Relaxed structures: Fm-3m BaF2(111) on Fd-3m Si(110)

5 cells of BaF2(111) on 4 of Si(110), with [1-21] along [1-10]; the film is strained by +1.9% and −0.2% in the plane and −0.6% along its normal. The learned potential PET-MAD placed the film on the substrate, for up to three pairs of terminations. DFT then relaxed up to 6 Å on each side of the interface, with the rest of the substrate held and the rest of the film rigid, and the same atoms of each slab alone.

The interface (30 Ba, 60 F, 8 H and 96 Si atoms), relaxed in r2SCAN+rVV10:
194
Lattice="-7.6806 0 0 -3.8403 -10.862 0 0 0 57.6" pbc="T T F"
H -7.673 -8.639 6.834
H -3.832 -8.639 6.834
H -9.589 -6.282 6.834
H -5.749 -6.282 6.834
H -7.673 -3.208 6.834
H -3.832 -3.208 6.834
H -5.749 -0.851 6.834
H -1.909 -0.851 6.834
Si -9.593 -10.842 8.05
Si -5.753 -10.842 8.05
Si -5.753 -5.411 8.05
Si -1.913 -5.411 8.05
Si -7.672 -9.507 8.051
Si -3.832 -9.507 8.051
Si -7.672 -4.076 8.051
Si -3.832 -4.076 8.051
Si -9.594 -6.785 9.949
Si -5.754 -6.785 9.949
Si -5.754 -1.354 9.949
Si -1.913 -1.354 9.949
Si -7.675 -8.139 9.95
Si -3.834 -8.139 9.95
Si -7.675 -2.708 9.95
Si -3.835 -2.708 9.95
Si -9.598 -10.858 11.864
Si -5.758 -10.858 11.864
Si -7.677 -9.503 11.863
Si -3.836 -9.503 11.863
Si -9.598 -5.427 11.864
Si -5.758 -5.427 11.864
Si -7.677 -4.072 11.863
Si -3.836 -4.072 11.863
Si -7.681 -8.146 13.777
Si -3.84 -8.146 13.777
Si -9.601 -6.789 13.777
Si -5.76 -6.789 13.777
Si -7.681 -2.716 13.777
Si -3.84 -2.716 13.777
Si -5.76 -1.358 13.777
Si -1.92 -1.358 13.777
Si -7.681 -9.504 15.698
Si -3.84 -9.504 15.698
Si -5.76 -5.431 15.698
Si -1.92 -5.431 15.698
Si -7.681 -4.073 15.698
Si -3.84 -4.073 15.698
Si -5.76 0 15.698
Si -1.92 0 15.698
Si -7.681 -8.146 17.618
Si -3.84 -8.146 17.618
Si -9.601 -6.789 17.618
Si -5.76 -6.789 17.618
Si -7.681 -2.716 17.618
Si -3.84 -2.716 17.618
Si -5.76 -1.358 17.618
Si -1.92 -1.358 17.618
Si -7.681 -9.504 19.538
Si -3.84 -9.504 19.538
Si -5.76 -5.431 19.538
Si -1.92 -5.431 19.538
Si -7.681 -4.073 19.538
Si -3.84 -4.073 19.538
Si -5.76 0 19.538
Si -1.92 0 19.538
Si -7.681 -8.146 21.458
Si -3.84 -8.146 21.458
Si -9.601 -6.789 21.458
Si -5.76 -6.789 21.458
Si -7.681 -2.716 21.458
Si -3.84 -2.716 21.458
Si -5.76 -1.358 21.458
Si -1.92 -1.358 21.458
Si -7.681 -9.504 23.378
Si -3.84 -9.504 23.378
Si -5.76 -5.431 23.378
Si -1.92 -5.431 23.378
Si -7.681 -4.073 23.378
Si -3.84 -4.073 23.378
Si -5.76 0 23.378
Si -1.92 0 23.378
Si -7.675 -8.144 25.294
Si -3.856 -8.13 25.305
Si -9.6 -6.784 25.31
Si -5.771 -6.763 25.325
Si -7.687 -2.727 25.315
Si -3.847 -2.707 25.282
Si -5.773 -1.366 25.28
Si -1.923 -1.352 25.325
Si -3.858 -9.579 27.208
Si -7.693 -9.537 27.187
Si -1.932 -5.395 27.206
Si -3.85 -4.058 27.203
Si -5.761 -0.018 27.186
Si -5.759 -5.422 27.27
Si -7.682 -4.054 27.279
Si -1.95 -0.055 27.302
Si -3.842 -7.809 28.693
Si -7.762 -8.021 28.942
Si -3.873 -2.559 28.995
Si -7.667 -2.529 29.071
Si -9.622 -6.584 29.237
Si -5.755 -1.177 29.193
Si -5.809 -6.733 29.263
Si -1.945 -1.216 29.372
F -7.821 -8.901 30.421
F -4.005 -3.582 30.375
F -7.53 -3.398 30.575
Ba -5.744 -9.582 32.126
Ba -5.669 -4.987 32.189
Ba -2.102 -3.217 32.27
Ba -9.125 -7.322 32.439
Ba -6.016 -0.583 32.402
F -3.31 -9.101 32.7
F -6.461 -7.302 32.99
F -3.297 -5.524 33.002
F -4.592 -2.681 33.048
F -0.807 -1.015 33.035
F -8.133 -9.757 33.125
F -8.11 -4.934 33.071
F -5.706 -9.54 34.819
F -5.744 -5.09 34.878
F -1.955 -2.99 34.864
F -9.545 -7.347 34.972
F -5.81 -0.799 34.969
Ba -4.474 -7.306 35.625
Ba -8.273 -9.505 35.784
Ba -8.294 -5.14 35.758
Ba -4.47 -2.987 35.759
Ba -0.655 -0.804 35.77
F -10.854 -9.495 36.612
F -7.014 -7.323 36.612
F -3.174 -5.151 36.612
F -7.014 -2.978 36.612
F -3.174 -0.806 36.612
F -8.312 -9.494 38.398
F -4.472 -7.322 38.398
F -8.312 -5.149 38.398
F -4.472 -2.977 38.398
F -0.631 -0.804 38.398
Ba -10.863 -9.495 39.272
Ba -7.023 -7.322 39.272
Ba -3.182 -5.15 39.272
Ba -7.023 -2.978 39.272
Ba -3.182 -0.805 39.272
F -5.734 -9.495 40.144
F -9.574 -7.323 40.144
F -5.734 -5.151 40.144
F -1.894 -2.978 40.144
F -5.734 -0.806 40.144
F -10.872 -9.494 41.93
F -7.032 -7.322 41.93
F -3.192 -5.149 41.93
F -7.032 -2.977 41.93
F -3.192 -0.804 41.93
Ba -5.743 -9.495 42.804
Ba -9.583 -7.322 42.804
Ba -5.743 -5.15 42.804
Ba -1.902 -2.978 42.804
Ba -5.743 -0.805 42.804
F -8.294 -9.495 43.677
F -4.454 -7.323 43.677
F -8.294 -5.151 43.677
F -4.454 -2.978 43.677
F -0.614 -0.806 43.677
F -5.752 -9.494 45.463
F -9.592 -7.322 45.463
F -5.752 -5.149 45.463
F -1.911 -2.977 45.463
F -5.752 -0.804 45.463
Ba -8.305 -9.495 46.347
Ba -4.465 -7.322 46.347
Ba -8.305 -5.15 46.347
Ba -4.465 -2.978 46.347
Ba -0.625 -0.805 46.347
F -10.849 -9.493 47.24
F -7.009 -7.321 47.24
F -3.169 -5.148 47.24
F -7.009 -2.976 47.24
F -3.169 -0.803 47.24
F -8.309 -9.496 48.984
F -4.468 -7.324 48.984
F -8.309 -5.151 48.984
F -4.468 -2.979 48.984
F -0.628 -0.806 48.984
Ba -10.86 -9.498 49.874
Ba -7.02 -7.325 49.874
Ba -3.18 -5.153 49.874
Ba -7.02 -2.981 49.874
Ba -3.18 -0.808 49.874
F -5.733 -9.494 50.674
F -9.574 -7.322 50.674
F -5.733 -5.149 50.674
F -1.893 -2.977 50.674
F -5.733 -0.804 50.674

The strained slab of Fm-3m BaF2(111) alone (30 Ba and 60 F atoms), relaxed in r2SCAN+rVV10:
90
Lattice="-7.6806 0 0 -3.8403 -10.862 0 0 0 33.6" pbc="T T F"
F -10.907 -9.529 7.164
F -7.061 -7.358 7.163
F -3.224 -5.181 7.164
F -7.064 -3.01 7.164
F -3.223 -0.837 7.163
Ba -5.784 -9.528 7.965
Ba -9.622 -7.354 7.964
Ba -5.783 -5.18 7.963
Ba -1.944 -3.01 7.963
Ba -5.785 -0.837 7.963
F -8.329 -5.182 8.85
F -8.333 -9.526 8.852
F -4.488 -7.356 8.855
F -4.492 -3.01 8.852
F -0.65 -0.838 8.853
F -5.79 -9.521 10.597
F -9.626 -7.348 10.597
F -5.788 -5.175 10.595
F -1.95 -3.008 10.596
F -5.788 -0.832 10.598
Ba -8.34 -9.521 11.49
Ba -4.499 -7.35 11.491
Ba -8.338 -5.178 11.491
Ba -4.497 -3.004 11.491
Ba -0.658 -0.834 11.493
F -10.885 -9.522 12.375
F -7.045 -7.35 12.375
F -3.205 -5.177 12.375
F -7.045 -3.005 12.375
F -3.205 -0.833 12.375
F -8.343 -9.521 14.161
F -4.503 -7.348 14.161
F -8.343 -5.176 14.161
F -4.503 -3.004 14.161
F -0.662 -0.831 14.161
Ba -10.894 -9.521 15.034
Ba -7.054 -7.349 15.034
Ba -3.213 -5.177 15.034
Ba -7.054 -3.004 15.034
Ba -3.213 -0.832 15.034
F -5.765 -9.522 15.907
F -9.605 -7.35 15.907
F -5.765 -5.177 15.907
F -1.925 -3.005 15.907
F -5.765 -0.833 15.907
F -10.903 -9.521 17.693
F -7.063 -7.348 17.693
F -3.223 -5.176 17.693
F -7.063 -3.004 17.693
F -3.223 -0.831 17.693
Ba -5.773 -9.521 18.567
Ba -9.614 -7.349 18.567
Ba -5.773 -5.177 18.567
Ba -1.933 -3.004 18.567
Ba -5.774 -0.832 18.567
F -8.325 -9.522 19.44
F -4.485 -7.35 19.44
F -8.325 -5.177 19.44
F -4.485 -3.005 19.44
F -0.644 -0.833 19.44
F -5.783 -9.521 21.226
F -9.623 -7.348 21.226
F -5.783 -5.176 21.226
F -1.942 -3.004 21.226
F -5.783 -0.831 21.226
Ba -8.336 -9.522 22.11
Ba -4.496 -7.349 22.11
Ba -8.336 -5.177 22.11
Ba -4.496 -3.004 22.11
Ba -0.655 -0.832 22.11
F -10.88 -9.52 23.003
F -7.04 -7.347 23.003
F -3.2 -5.175 23.003
F -7.04 -3.003 23.003
F -3.2 -0.83 23.003
F -8.339 -9.523 24.747
F -4.499 -7.351 24.747
F -8.339 -5.178 24.747
F -4.499 -3.006 24.747
F -0.659 -0.833 24.747
Ba -10.891 -9.525 25.637
Ba -7.051 -7.352 25.637
Ba -3.211 -5.18 25.637
Ba -7.051 -3.007 25.637
Ba -3.211 -0.835 25.637
F -5.764 -9.521 26.437
F -9.605 -7.348 26.437
F -5.764 -5.176 26.437
F -1.924 -3.004 26.437
F -5.764 -0.831 26.437
